Relaxed structures: Cmc21 Ag2GeS3(100) on F-43m ThNiSn(110)

2 cells of Ag2GeS3(100) on 3 of ThNiSn(110), with [001] along [001]; the film is strained by +1.7% and −0.8% in the plane and −0.5% along its normal. The learned potential PET-MAD placed the film on the substrate, for up to three pairs of terminations. DFT then relaxed up to 6 Å on each side of the interface, with the rest of the substrate held and the rest of the film rigid, and the same atoms of each slab alone.

The interface (32 Ag, 16 Ge, 30 Ni, 48 S, 30 Sn and 30 Th atoms), relaxed in r2SCAN+rVV10:
186
Lattice="0 6.5422 0 -13.8782 0 0 0 0 57.6" pbc="T T F"
Sn -11.571 0.121 6.707
Sn -6.945 0.121 6.707
Sn -2.319 0.121 6.707
Th -11.571 3.347 6.822
Th -6.945 3.347 6.822
Th -2.319 3.347 6.822
Ni -9.257 1.612 6.963
Ni -4.631 1.612 6.963
Ni -0.005 1.612 6.963
Th -9.255 0.032 9.038
Th -4.629 0.032 9.038
Th -0.003 0.032 9.038
Sn -9.252 3.307 9.076
Sn -4.626 3.307 9.076
Sn 0 3.307 9.076
Ni -11.569 4.886 9.061
Ni -6.943 4.886 9.061
Ni -2.317 4.886 9.061
Sn -11.565 0 11.383
Sn -6.939 0 11.383
Sn -2.313 0 11.383
Ni -9.252 1.636 11.383
Ni -4.626 1.636 11.383
Ni 0 1.636 11.383
Th -11.565 3.271 11.383
Th -6.939 3.271 11.383
Th -2.313 3.271 11.383
Th -9.252 0 13.697
Th -4.626 0 13.697
Th 0 0 13.697
Sn -9.252 3.271 13.697
Sn -4.626 3.271 13.697
Sn 0 3.271 13.697
Ni -11.565 4.907 13.697
Ni -6.939 4.907 13.697
Ni -2.313 4.907 13.697
Sn -11.565 0 16.01
Sn -6.939 0 16.01
Sn -2.313 0 16.01
Ni -9.252 1.636 16.01
Ni -4.626 1.636 16.01
Ni 0 1.636 16.01
Th -11.565 3.271 16.01
Th -6.939 3.271 16.01
Th -2.313 3.271 16.01
Th -9.252 0 18.323
Th -4.626 0 18.323
Th 0 0 18.323
Sn -9.252 3.271 18.323
Sn -4.626 3.271 18.323
Sn 0 3.271 18.323
Ni -11.565 4.907 18.323
Ni -6.939 4.907 18.323
Ni -2.313 4.907 18.323
Sn -11.565 0 20.636
Sn -6.939 0 20.636
Sn -2.313 0 20.636
Ni -9.252 1.636 20.636
Ni -4.626 1.636 20.636
Ni 0 1.636 20.636
Th -11.565 3.271 20.636
Th -6.939 3.271 20.636
Th -2.313 3.271 20.636
Th -9.252 0 22.949
Th -4.626 0 22.949
Th 0 0 22.949
Sn -9.252 3.271 22.949
Sn -4.626 3.271 22.949
Sn 0 3.271 22.949
Ni -11.565 4.907 22.949
Ni -6.939 4.907 22.949
Ni -2.313 4.907 22.949
Ni -0.033 1.643 25.206
Th -6.918 3.143 25.19
Th -11.597 3.198 25.213
Sn -2.349 0.018 25.311
Ni -9.271 1.629 25.277
Ni -4.599 1.603 25.311
Th -2.308 3.282 25.274
Sn -11.52 6.487 25.26
Sn -6.946 6.45 25.311
Sn -9.255 3.643 27.297
Ni -6.959 4.817 27.345
Ni -11.54 4.913 27.382
Sn -4.649 3.544 27.46
Sn -13.849 3.557 27.494
Ni -2.308 5.03 27.475
Th -13.803 0.273 27.621
Th -9.312 0.28 27.844
Th -4.659 0.266 27.867
Ag -11.552 2.691 28.924
Ag -2.284 2.772 28.86
Ag -6.89 2.709 29.026
S -6.983 6.195 29.116
S -11.687 6.416 29.185
S -2.167 0.172 29.259
S -9.173 1.956 30.111
Ag -7.503 4.717 31.036
S -4.827 0.785 31.103
Ge -5.155 3.247 31.194
S -2.886 3.982 31.261
Ge -12.042 3.624 31.393
Ge -2.887 6.277 31.439
Ge -9.757 0.574 31.91
S -9.89 4.861 31.853
S -11.627 1.564 32.469
Ag -6.157 6.357 33.127
S -1.939 0.614 33.172
Ag -13.419 0.03 33.258
Ag -1.517 3.138 33.324
S -5.761 3.883 33.254
S -13.117 4.145 33.303
Ag -8.234 3.442 33.434
S -8.354 0.906 33.547
S -12.233 0.774 35.498
S -5.294 0.774 35.498
S -9.521 4.048 35.49
S -2.582 4.048 35.49
Ag -9.861 0.015 35.569
Ag -2.922 0.015 35.569
Ag -11.901 3.264 35.564
Ag -4.962 3.264 35.564
Ge -13.245 0.218 37.34
Ge -6.306 0.218 37.34
S -8.399 1.153 37.339
S -1.459 1.153 37.339
Ge -8.524 3.511 37.342
Ge -1.585 3.511 37.342
S -13.365 4.416 37.341
S -6.426 4.416 37.341
Ag -9.856 0.022 39.11
Ag -2.917 0.022 39.11
Ag -11.9 3.256 39.113
Ag -4.961 3.256 39.113
S -12.232 0.766 39.185
S -5.293 0.766 39.185
S -9.528 4.054 39.189
S -2.589 4.054 39.189
S -8.764 0.774 41.321
S -1.825 0.774 41.321
S -12.991 4.048 41.313
S -6.052 4.048 41.313
Ag -13.33 0.015 41.393
Ag -6.391 0.015 41.393
Ag -8.432 3.264 41.387
Ag -1.493 3.264 41.387
Ge -9.776 0.218 43.164
Ge -2.837 0.218 43.164
S -11.868 1.153 43.162
S -4.929 1.153 43.162
Ge -11.994 3.511 43.166
Ge -5.055 3.511 43.166
S -9.895 4.416 43.165
S -2.956 4.416 43.165
Ag -13.325 0.022 44.934
Ag -6.386 0.022 44.934
Ag -8.431 3.256 44.937
Ag -1.492 3.256 44.937
S -8.763 0.766 45.009
S -1.824 0.766 45.009
S -12.998 4.054 45.012
S -6.059 4.054 45.012
S -12.239 0.769 47.158
S -5.3 0.769 47.158
Ag -11.881 3.25 47.185
Ag -4.941 3.25 47.185
S -9.51 4.036 47.154
S -2.571 4.036 47.154
Ag -9.872 6.515 47.192
Ag -2.933 6.515 47.192
Ge -13.249 0.239 49.02
Ge -6.31 0.239 49.02
S -8.396 1.161 48.961
S -1.457 1.161 48.961
Ge -8.507 3.508 49.02
Ge -1.567 3.508 49.02
S -13.363 4.433 48.956
S -6.424 4.433 48.956
Ag -11.641 3.055 50.258
Ag -4.702 3.055 50.258
Ag -10.121 6.321 50.253
Ag -3.181 6.321 50.253
S -12.302 0.754 50.897
S -5.363 0.754 50.897
S -9.454 4.025 50.897
S -2.515 4.025 50.897

The strained slab of Cmc21 Ag2GeS3(100) alone (32 Ag, 16 Ge and 48 S atoms), relaxed in r2SCAN+rVV10:
96
Lattice="0 6.5422 0 -13.8782 0 0 0 0 34.56" pbc="T T F"
S -8.856 0.681 6.635
S -1.917 0.681 6.635
S -12.938 3.95 6.633
S -5.999 3.95 6.633
Ag -8.176 2.965 7.299
Ag -1.237 2.965 7.299
Ag -13.623 6.23 7.301
Ag -6.684 6.23 7.301
Ge -9.806 0.17 8.513
Ge -2.867 0.17 8.513
Ge -11.989 3.441 8.511
Ge -5.05 3.441 8.511
S -11.893 1.08 8.56
S -4.954 1.08 8.56
S -9.903 4.352 8.563
S -2.964 4.352 8.563
S -8.789 0.691 10.379
S -1.85 0.691 10.379
Ag -8.445 3.175 10.353
Ag -1.506 3.175 10.353
S -13.007 3.966 10.375
S -6.068 3.966 10.375
Ag -13.346 6.451 10.352
Ag -6.407 6.451 10.352
S -12.257 0.7 12.527
S -5.318 0.7 12.527
S -9.546 3.974 12.519
S -2.606 3.974 12.519
Ag -11.925 3.19 12.593
Ag -4.986 3.19 12.593
Ag -9.885 6.484 12.599
Ag -2.946 6.484 12.599
Ge -13.269 0.144 14.37
Ge -6.33 0.144 14.37
S -8.422 1.08 14.368
S -1.483 1.08 14.368
Ge -8.548 3.438 14.371
Ge -1.609 3.438 14.371
S -13.389 4.343 14.37
S -6.45 4.343 14.37
Ag -11.924 3.182 16.142
Ag -4.985 3.182 16.142
Ag -9.88 6.49 16.14
Ag -2.94 6.49 16.14
S -12.256 0.692 16.214
S -5.317 0.692 16.214
S -9.552 3.981 16.218
S -2.613 3.981 16.218
S -13.015 3.974 18.343
S -6.076 3.974 18.343
S -8.788 0.7 18.35
S -1.849 0.7 18.35
Ag -8.456 3.19 18.416
Ag -1.517 3.19 18.416
Ag -13.354 6.484 18.422
Ag -6.415 6.484 18.422
Ge -9.8 0.144 20.193
Ge -2.861 0.144 20.193
S -11.892 1.08 20.192
S -4.953 1.08 20.192
Ge -12.018 3.438 20.195
Ge -5.079 3.438 20.195
S -9.919 4.343 20.194
S -2.98 4.343 20.194
S -8.787 0.692 22.038
S -1.848 0.692 22.038
Ag -8.455 3.182 21.966
Ag -1.516 3.182 21.966
S -13.022 3.981 22.041
S -6.083 3.981 22.041
Ag -13.349 6.49 21.963
Ag -6.41 6.49 21.963
S -12.263 0.695 24.187
S -5.324 0.695 24.187
Ag -11.905 3.176 24.214
Ag -4.965 3.176 24.214
S -9.534 3.963 24.183
S -2.595 3.963 24.183
Ag -9.896 6.442 24.222
Ag -2.957 6.442 24.222
Ge -13.274 0.165 26.049
Ge -6.334 0.165 26.049
S -8.42 1.087 25.99
S -1.481 1.087 25.99
Ge -8.531 3.434 26.049
Ge -1.591 3.434 26.049
S -13.387 4.359 25.985
S -6.448 4.359 25.985
Ag -11.665 2.981 27.288
Ag -4.726 2.981 27.288
Ag -10.145 6.248 27.282
Ag -3.205 6.248 27.282
S -12.326 0.68 27.927
S -5.387 0.68 27.927
S -9.478 3.951 27.926
S -2.539 3.951 27.926
